Relaxed point defects in Co5Ni (P-62m)

Each is one defect in a periodic cell, named by the atoms that it adds and removes. Nearby atoms may have rearranged, and its site needn't be the most stable one. Unless it was free, the lattice is the bulk crystal's, which may come from another functional.

Cu in place of one Co atom (Co59CuNi12, net moment 114 μB), relaxed in r2SCAN:
72
Lattice="8.573 0 -3.9965 -4.2865 7.4244 -3.9965 4.2865 7.4244 3.9965" pbc="T T T"
Co 5.719 4.956 -5.994
Co 3.574 6.184 -5.991
Co 1.43 7.428 -5.992
Co 5.719 7.422 -5.99
Co 3.583 8.66 -5.977
Co 5.718 9.909 -5.977
Ni 2.151 3.712 -3.994
Ni 6.434 3.715 -3.995
Co 4.299 4.945 -3.996
Co 0.007 4.95 -3.989
Co 8.569 4.966 -3.996
Co -2.134 6.193 -3.997
Co 2.15 6.186 -3.997
Co 6.435 6.192 -3.993
Ni 0.008 7.424 -3.995
Ni 4.29 7.425 -3.997
Co -2.123 8.663 -3.996
Co 2.147 8.664 -4.001
Co 6.433 8.664 -4.001
Co 0.005 9.899 -3.993
Co 4.29 9.901 -3.961
Ni 6.435 11.14 -3.997
Co 6.43 13.614 -3.993
Co 3.575 1.236 -1.997
Co 1.43 2.485 -2.013
Co 5.715 2.478 -1.994
Co -0.717 3.708 -2.013
Co 3.579 3.712 -1.997
Co 7.856 3.709 -1.98
Co 1.438 4.954 -2.001
Co 5.716 4.955 -1.994
Co 10.009 4.954 -1.994
Co -0.708 6.19 -1.997
Co 3.576 6.188 -1.999
Co 7.864 6.19 -1.996
Co 1.432 7.428 -1.997
Co 5.717 7.426 -1.996
Co 10.003 7.429 -1.998
Co -0.711 8.662 -1.996
Co 3.573 8.66 -1.997
Co 7.861 8.662 -1.997
Co 1.433 9.902 -1.996
Co 5.723 9.901 -1.997
Co 10.001 9.905 -2.001
Co -0.707 11.14 -1.994
Co 3.574 11.143 -1.997
Co 7.863 11.139 -1.999
Co 1.431 12.376 -1.999
Co 5.72 12.375 -1.996
Co 3.578 13.613 -1.997
Ni 0.002 0.002 0.002
Cu 0.003 2.477 0.002
Ni 2.147 3.713 0.002
Ni 6.432 3.715 0
Co 4.28 4.947 0.001
Co 8.577 4.951 -0.005
Co 2.14 6.192 0
Co 6.429 6.187 0
Ni 0.003 7.431 0.001
Ni 4.286 7.424 0.002
Ni 8.572 7.424 0.001
Co 10.711 8.65 0
Co 2.146 8.668 0.007
Co 6.43 8.661 0.007
Co 0.004 9.906 -0.001
Co 4.29 9.901 -0.036
Co 8.577 9.894 0
Ni 2.147 11.143 0.002
Co 0.004 12.387 0.001
Co 3.572 6.187 2
Co 5.718 7.42 1.996
Co 3.583 8.661 1.984

Cu in place of one Ni atom (Co60CuNi11, net moment 114.8 μB), relaxed in r2SCAN:
72
Lattice="8.573 0 -3.9965 -4.2865 7.4244 -3.9965 4.2865 7.4244 3.9965" pbc="T T T"
Co 5.719 4.952 -5.996
Co 3.572 6.183 -5.979
Co 1.432 7.426 -5.996
Co 5.726 7.426 -5.978
Co 3.572 8.67 -5.979
Co 5.719 9.901 -5.996
Co 6.422 1.252 -3.996
Co 4.289 2.475 -3.996
Co 8.571 2.493 -3.996
Ni 2.147 3.714 -3.993
Ni 6.431 3.718 -3.996
Co 0.002 4.95 -3.996
Co 4.29 4.951 -3.996
Co -2.123 6.185 -3.996
Co 2.146 6.189 -3.996
Co 6.433 6.188 -3.995
Cu -4.283 7.426 -3.995
Ni 0.008 7.426 -3.996
Ni 4.29 7.426 -3.986
Co -2.123 8.668 -3.996
Co 2.146 8.664 -3.996
Co 6.434 8.664 -3.996
Co 4.29 9.902 -3.996
Ni 2.147 11.139 -3.993
Ni 6.431 11.135 -3.996
Co 8.572 12.36 -3.996
Co 6.422 13.601 -3.996
Co 3.579 1.239 -1.999
Co 1.433 2.477 -1.995
Co 5.717 2.48 -1.995
Co -0.713 3.718 -1.999
Co 3.574 3.713 -1.997
Co 7.86 3.717 -1.995
Co 1.432 4.949 -1.997
Co 10.003 4.948 -1.999
Co 5.718 4.952 -1.995
Co -0.707 6.189 -1.994
Co 3.575 6.188 -1.997
Co 7.864 6.19 -1.997
Co 1.433 7.426 -1.995
Co 5.721 7.426 -1.997
Co 10.004 7.426 -1.996
Co -0.707 8.663 -1.994
Co 3.575 8.665 -1.997
Co 7.864 8.663 -1.997
Co 1.432 9.903 -1.997
Co 5.718 9.901 -1.996
Co 10.003 9.904 -1.999
Co -0.713 11.135 -1.999
Co 3.574 11.14 -1.997
Co 7.86 11.136 -1.994
Co 1.433 12.375 -1.995
Co 5.717 12.373 -1.995
Co 3.579 13.613 -1.999
Co 4.289 2.478 0.001
Ni 2.147 3.716 0
Co 0.005 4.951 0.001
Co 4.291 4.952 0.001
Co 8.576 4.953 0.001
Co 2.146 6.19 0.001
Co 6.433 6.188 0.001
Ni 0.003 7.426 0.003
Ni 4.29 7.426 -0.008
Ni 8.575 7.426 0
Co 2.146 8.663 0.001
Co 6.433 8.665 0.001
Co 0.005 9.902 0.001
Co 4.291 9.901 0.002
Ni 2.148 11.137 0
Co 3.572 6.183 1.985
Co 5.726 7.426 1.985
Co 3.572 8.67 1.985
